Relaxed structures: I41/amd Sn(110) on C2/m CoGe(110)

7 cells of Sn(110) on 3 of CoGe(110), with [1-1-3] along [1-10]; the film is strained by −0.8% and −4.3% in the plane and +2.1% along its normal. The learned potential PET-MAD placed the film on the substrate, for up to three pairs of terminations. DFT then relaxed up to 6 Å on each side of the interface, with the rest of the substrate held and the rest of the film rigid, and the same atoms of each slab alone.

The interface (Co48Ge48Sn42), relaxed in r2SCAN+rVV10:
138
Lattice="-0.9606 5.9905 0 -14.5833 0 0 0 0 40.32" pbc="T T F"
Ge -14.329 2.849 7.379
Ge -9.468 2.849 7.379
Ge -4.607 2.849 7.379
Ge -12.335 0.929 7.93
Ge -7.474 0.929 7.93
Ge -2.612 0.929 7.93
Co -14.261 4.777 8.774
Co -9.4 4.777 8.774
Co -4.539 4.777 8.774
Ge -11.847 4.607 8.929
Ge -6.986 4.607 8.929
Ge -2.125 4.607 8.929
Co -10.698 2.554 9.339
Co -5.837 2.554 9.339
Co -0.975 2.554 9.339
Co -13.081 2.612 9.399
Co -8.22 2.612 9.399
Co -3.359 2.612 9.399
Ge -14.296 0.626 10.093
Ge -9.435 0.626 10.093
Ge -4.574 0.626 10.093
Co -11.855 0.485 10.215
Co -6.994 0.485 10.215
Co -2.133 0.485 10.215
Ge -14.334 3.845 10.936
Ge -9.473 3.845 10.936
Ge -4.612 3.845 10.936
Ge -11.902 2.434 11.43
Ge -7.041 2.434 11.43
Ge -2.18 2.434 11.43
Ge -11.92 5.694 12.334
Ge -7.059 5.694 12.334
Ge -2.198 5.694 12.334
Co -14.348 5.82 12.25
Co -9.486 5.82 12.25
Co -4.625 5.82 12.25
Co -13.113 3.7 12.953
Co -10.683 3.7 12.953
Co -8.252 3.7 12.953
Co -5.822 3.7 12.953
Co -3.391 3.7 12.953
Co -0.961 3.7 12.953
Co -11.889 1.572 13.645
Co -7.028 1.572 13.645
Co -2.167 1.572 13.645
Ge -14.31 1.709 13.601
Ge -9.449 1.709 13.601
Ge -4.588 1.709 13.601
Ge -14.31 5.03 14.468
Ge -9.449 5.03 14.468
Ge -4.588 5.03 14.468
Ge -11.917 3.515 14.961
Ge -7.056 3.515 14.961
Ge -2.194 3.515 14.961
Ge -6.092 0.845 15.835
Ge -10.952 0.856 15.822
Ge -1.236 0.851 15.832
Co -13.369 0.988 15.787
Co -8.502 0.982 15.798
Co -3.648 0.98 15.8
Co -8.248 4.838 16.484
Co -5.829 4.844 16.487
Co -3.388 4.843 16.484
Co -0.964 4.849 16.479
Co -13.11 4.855 16.466
Co -10.68 4.852 16.459
Ge -9.445 2.845 17.101
Ge -14.307 2.856 17.096
Ge -4.589 2.85 17.116
Co -11.876 2.742 17.175
Co -7.019 2.724 17.169
Co -2.163 2.735 17.176
Ge -13.352 0.145 18.004
Ge -8.486 0.135 18.018
Ge -3.639 0.127 18.017
Ge -11.903 4.754 18.45
Ge -7.092 4.647 18.524
Ge -2.188 4.703 18.503
Co -13.437 2.087 19.213
Co -8.534 2.09 19.243
Co -3.696 2.074 19.248
Ge -10.973 1.915 19.292
Ge -6.131 1.885 19.329
Ge -1.274 1.909 19.308
Co -5.849 5.933 20.023
Co -10.702 5.978 20.041
Co -0.968 5.988 20.043
Co -8.296 5.946 20.093
Co -13.129 5.983 20.069
Co -3.415 5.954 20.065
Ge -14.327 3.999 20.306
Ge -4.614 3.962 20.376
Co -11.929 3.74 20.517
Ge -9.515 3.962 20.457
Co -7.058 3.694 20.721
Co -2.167 3.749 20.677
Sn -8.587 1.588 21.818
Sn -3.563 1.581 21.776
Sn -13.074 1.687 21.762
Sn -7.05 5.661 22.327
Sn -11.818 5.42 22.36
Sn -2.171 5.719 22.362
Sn -0.908 3.004 22.832
Sn -5.925 2.951 23.009
Sn -10.063 4.036 24.431
Sn -11.792 1.47 24.478
Sn -7.447 0.917 24.682
Sn -4.439 4.839 24.711
Sn -14.446 4.924 24.766
Sn -1.863 1.435 25.04
Sn -12.271 4.141 26.624
Sn -6.433 5.835 26.62
Sn -9.807 0.73 26.673
Sn -13.996 1.649 26.701
Sn -4.013 2.485 26.66
Sn -8.108 3.327 26.661
Sn -2.05 4.921 26.75
Sn -2.446 0.76 28.814
Sn -6.75 1.616 28.814
Sn -11.054 2.472 28.814
Sn -0.774 3.328 28.814
Sn -5.078 4.184 28.814
Sn -9.382 5.039 28.814
Sn -13.686 5.895 28.814
Sn -0.304 0.317 30.957
Sn -4.608 1.173 30.957
Sn -8.912 2.029 30.957
Sn -13.216 2.884 30.957
Sn -2.937 3.74 30.957
Sn -7.24 4.596 30.957
Sn -11.544 5.452 30.957
Sn -7.57 0.336 33.003
Sn -11.874 1.192 33.003
Sn -1.595 2.048 33.003
Sn -5.899 2.903 33.003
Sn -10.203 3.759 33.003
Sn -14.507 4.615 33.003
Sn -4.227 5.471 33.003

The strained slab of I41/amd Sn(110) alone (Sn42), relaxed in r2SCAN+rVV10:
42
Lattice="-0.9606 5.9905 0 -14.5833 0 0 0 0 24" pbc="T T F"
Sn -14.405 0.58 6.687
Sn -4.125 1.435 6.686
Sn -8.429 2.291 6.688
Sn -12.732 3.146 6.686
Sn -2.454 4.003 6.686
Sn -6.757 4.858 6.686
Sn -11.061 5.714 6.686
Sn -7.561 0.141 8.701
Sn -11.865 0.998 8.701
Sn -1.587 1.854 8.701
Sn -5.889 2.709 8.701
Sn -10.194 3.565 8.701
Sn -14.497 4.421 8.701
Sn -4.218 5.277 8.701
Sn -5.191 0.078 10.927
Sn -9.495 0.934 10.927
Sn -13.8 1.789 10.927
Sn -3.52 2.645 10.928
Sn -7.824 3.501 10.927
Sn -12.128 4.357 10.927
Sn -1.848 5.213 10.927
Sn -2.406 0.755 13.046
Sn -6.71 1.61 13.046
Sn -11.014 2.466 13.046
Sn -0.735 3.322 13.046
Sn -5.038 4.178 13.046
Sn -9.342 5.034 13.046
Sn -13.646 5.889 13.046
Sn -0.265 0.311 15.189
Sn -4.569 1.167 15.189
Sn -8.872 2.023 15.189
Sn -13.176 2.879 15.189
Sn -2.897 3.734 15.189
Sn -7.201 4.59 15.189
Sn -11.505 5.446 15.189
Sn -7.531 0.33 17.235
Sn -11.835 1.186 17.235
Sn -1.555 2.042 17.235
Sn -5.859 2.898 17.235
Sn -10.163 3.753 17.235
Sn -14.467 4.609 17.235
Sn -4.188 5.465 17.235

The interface (Co48Ge48Sn42), relaxed in r2SCAN+rVV10:
138
Lattice="-0.9606 5.9905 0 -14.5833 0 0 0 0 40.32" pbc="T T F"
Ge -12.558 0.864 7.386
Ge -7.697 0.864 7.386
Ge -2.836 0.864 7.386
Co -14.303 4.76 8.246
Co -9.442 4.76 8.246
Co -4.581 4.76 8.246
Ge -11.852 4.572 8.258
Ge -6.991 4.572 8.258
Ge -2.13 4.572 8.258
Co -13.102 2.63 8.747
Co -8.241 2.63 8.747
Co -3.38 2.63 8.747
Co -10.684 2.598 8.805
Co -5.823 2.598 8.805
Co -0.962 2.598 8.805
Ge -14.334 0.649 9.484
Ge -9.473 0.649 9.484
Ge -4.612 0.649 9.484
Co -11.869 0.456 9.614
Co -7.008 0.456 9.614
Co -2.147 0.456 9.614
Ge -14.33 3.847 10.349
Ge -9.469 3.847 10.349
Ge -4.608 3.847 10.349
Ge -11.915 2.448 10.776
Ge -7.054 2.448 10.776
Ge -2.193 2.448 10.776
Co -14.35 5.829 11.638
Co -9.489 5.829 11.638
Co -4.628 5.829 11.638
Ge -11.919 5.693 11.721
Ge -7.058 5.693 11.721
Ge -2.197 5.693 11.721
Co -13.12 3.696 12.338
Co -8.259 3.696 12.338
Co -3.398 3.696 12.338
Co -10.689 3.706 12.355
Co -5.828 3.706 12.355
Co -0.967 3.706 12.355
Co -11.889 1.572 13.019
Co -7.028 1.572 13.019
Co -2.167 1.572 13.019
Ge -14.31 1.709 12.975
Ge -9.449 1.709 12.975
Ge -4.588 1.709 12.975
Ge -14.31 5.03 13.842
Ge -9.449 5.03 13.842
Ge -4.588 5.03 13.842
Ge -11.917 3.515 14.335
Ge -7.056 3.515 14.335
Ge -2.194 3.515 14.335
Ge -10.956 0.847 15.202
Ge -6.095 0.847 15.202
Ge -1.234 0.847 15.202
Co -13.377 0.984 15.158
Co -8.516 0.984 15.158
Co -3.655 0.984 15.158
Co -10.691 4.841 15.845
Co -8.249 4.842 15.848
Co -3.395 4.849 15.842
Co -0.956 4.849 15.835
Co -5.829 4.84 15.852
Co -13.109 4.854 15.867
Ge -9.45 2.847 16.442
Co -11.885 2.728 16.533
Co -7.013 2.708 16.52
Ge -14.311 2.86 16.493
Ge -4.579 2.85 16.494
Co -2.165 2.738 16.562
Ge -8.516 0.113 17.381
Ge -3.652 0.129 17.39
Ge -13.348 0.194 17.381
Ge -2.183 4.766 17.816
Ge -11.912 4.623 17.913
Ge -7.085 4.602 17.877
Co -8.546 2.087 18.577
Ge -10.965 1.949 18.679
Ge -6.136 1.865 18.65
Ge -1.304 1.945 18.694
Co -3.719 2.049 18.681
Co -13.338 2.156 18.657
Co -0.027 0.068 19.39
Co -8.293 5.893 19.406
Co -5.872 5.886 19.404
Co -3.441 5.942 19.435
Co -13.104 5.97 19.382
Co -10.696 5.986 19.417
Ge -14.348 4.018 19.704
Ge -4.61 3.928 19.778
Ge -9.51 3.954 19.822
Co -2.161 3.844 19.941
Co -7.059 3.657 20.113
Co -11.914 3.844 20.297
Ge -8.25 1.556 20.843
Ge -3.744 1.29 20.934
Ge -13.263 1.385 20.878
Sn -10.882 0.063 21.737
Sn -2.139 5.759 21.702
Sn -7.186 5.632 21.751
Sn -1.605 2.728 22.1
Sn -5.861 2.662 22.281
Sn -10.242 2.94 22.452
Sn -13.387 3.569 22.551
Sn -3.05 0.24 24.075
Sn -15.025 5.516 24.346
Sn -7.99 1.653 24.476
Sn -10.597 5.134 24.513
Sn -6.373 4.526 24.597
Sn -12.447 2.007 24.77
Sn -2.249 3.046 24.865
Sn -6.024 0.859 26.606
Sn -8.669 4.207 26.591
Sn -12.884 5.026 26.562
Sn -10.245 1.682 26.667
Sn -14.618 2.526 26.709
Sn -4.462 3.359 26.675
Sn -2.62 5.958 26.687
Sn -8.919 0.029 28.763
Sn -13.223 0.885 28.763
Sn -2.944 1.74 28.763
Sn -7.248 2.596 28.763
Sn -11.552 3.452 28.763
Sn -1.272 4.308 28.763
Sn -5.576 5.163 28.763
Sn -11.082 0.441 30.906
Sn -0.802 1.297 30.906
Sn -5.106 2.153 30.906
Sn -9.41 3.009 30.906
Sn -13.714 3.864 30.906
Sn -3.435 4.72 30.906
Sn -7.739 5.576 30.906
Sn -3.765 0.46 32.952
Sn -8.069 1.316 32.952
Sn -12.373 2.172 32.952
Sn -2.093 3.027 32.952
Sn -6.397 3.883 32.952
Sn -10.701 4.739 32.952
Sn -15.005 5.595 32.952

The interface (Co48Ge48Sn42), relaxed in r2SCAN+rVV10:
138
Lattice="-0.9606 5.9905 0 -14.5833 0 0 0 0 40.32" pbc="T T F"
Ge -11.903 3.322 7.447
Ge -7.042 3.322 7.447
Ge -2.18 3.322 7.447
Co -14.315 3.506 7.555
Co -9.454 3.506 7.555
Co -4.593 3.506 7.555
Co -13.115 1.375 8.085
Co -10.713 1.403 8.117
Co -8.254 1.375 8.085
Co -5.852 1.403 8.117
Co -3.393 1.375 8.085
Co -0.991 1.403 8.117
Ge -15.298 5.422 8.531
Ge -10.437 5.422 8.531
Ge -5.576 5.422 8.531
Co -12.841 5.214 8.692
Co -7.98 5.214 8.692
Co -3.119 5.214 8.692
Ge -14.326 2.641 9.615
Ge -9.464 2.641 9.615
Ge -4.603 2.641 9.615
Ge -11.947 1.198 10.051
Ge -7.086 1.198 10.051
Ge -2.225 1.198 10.051
Ge -11.909 4.554 10.871
Ge -7.048 4.554 10.871
Ge -2.186 4.554 10.871
Co -14.343 4.694 10.866
Co -9.482 4.694 10.866
Co -4.621 4.694 10.866
Co -13.107 2.567 11.581
Co -10.69 2.557 11.59
Co -8.246 2.567 11.581
Co -5.829 2.557 11.59
Co -3.385 2.567 11.581
Co -0.968 2.557 11.59
Ge -14.312 0.561 12.215
Ge -9.451 0.561 12.215
Ge -4.59 0.561 12.215
Co -11.889 0.427 12.256
Co -7.028 0.427 12.256
Co -2.167 0.427 12.256
Ge -14.31 3.885 13.079
Ge -9.449 3.885 13.079
Ge -4.588 3.885 13.079
Ge -11.917 2.37 13.572
Ge -7.056 2.37 13.572
Ge -2.194 2.37 13.572
Ge -11.917 5.692 14.439
Ge -7.056 5.692 14.439
Ge -2.194 5.692 14.439
Co -14.337 5.829 14.395
Co -9.476 5.829 14.395
Co -4.615 5.829 14.395
Co -13.113 3.7 15.087
Co -10.683 3.7 15.087
Co -8.252 3.7 15.087
Co -5.822 3.7 15.087
Co -3.391 3.7 15.087
Co -0.961 3.7 15.087
Ge -14.314 1.703 15.711
Ge -9.448 1.701 15.702
Ge -4.582 1.704 15.724
Co -11.882 1.585 15.768
Co -7.018 1.571 15.763
Co -2.169 1.595 15.807
Ge -14.333 4.975 16.638
Ge -9.45 4.969 16.617
Ge -4.584 4.968 16.624
Ge -11.938 3.529 17.116
Ge -7.086 3.507 17.1
Ge -2.172 3.629 17.087
Co -8.539 0.931 17.842
Co -13.389 0.956 17.826
Ge -6.123 0.739 17.875
Ge -10.983 0.789 17.901
Ge -1.272 0.773 17.918
Co -3.7 0.899 17.887
Co -10.701 4.846 18.631
Co -5.851 4.774 18.625
Co -13.145 4.84 18.689
Co -8.273 4.816 18.699
Co -3.432 4.813 18.72
Co -0.989 4.899 18.753
Ge -14.346 2.846 19.05
Ge -9.475 2.819 18.99
Ge -4.603 2.777 19.01
Co -2.152 2.614 19.172
Co -7.037 2.536 19.264
Co -11.939 2.615 19.324
Ge -13.18 0.491 20.128
Ge -3.772 0.307 20.193
Ge -8.394 0.431 20.16
Ge -11.839 4.556 20.635
Ge -6.938 4.4 20.683
Ge -2.219 4.351 20.764
Sn -1.346 1.224 21.306
Sn -5.94 1.649 21.619
Sn -10.428 2.155 21.605
Sn -4.426 4.075 22.481
Sn -9.011 4.715 22.492
Sn -13.042 5.928 22.646
Sn -14.788 3.54 22.67
Sn -2.9 2.336 24.322
Sn -9.015 0.866 24.408
Sn -5.7 5.986 24.358
Sn -7.263 3.31 24.481
Sn -13.396 1.722 24.609
Sn -11.629 4.17 24.655
Sn -1.439 5.135 24.766
Sn -6.921 0.268 26.539
Sn -11.174 1.119 26.575
Sn -5.158 2.777 26.571
Sn -9.454 3.688 26.618
Sn -3.715 5.377 26.603
Sn -1.021 2.001 26.657
Sn -13.844 4.55 26.673
Sn -14.169 0.301 28.746
Sn -3.89 1.157 28.746
Sn -8.194 2.012 28.746
Sn -12.498 2.868 28.746
Sn -2.218 3.724 28.746
Sn -6.522 4.58 28.746
Sn -10.826 5.436 28.746
Sn -1.748 0.713 30.889
Sn -6.052 1.569 30.889
Sn -10.356 2.425 30.889
Sn -14.66 3.281 30.889
Sn -4.38 4.136 30.889
Sn -8.684 4.992 30.889
Sn -12.988 5.848 30.889
Sn -9.014 0.732 32.935
Sn -13.318 1.588 32.935
Sn -3.039 2.444 32.935
Sn -7.343 3.3 32.935
Sn -11.647 4.155 32.935
Sn -1.367 5.011 32.935
Sn -5.671 5.867 32.935
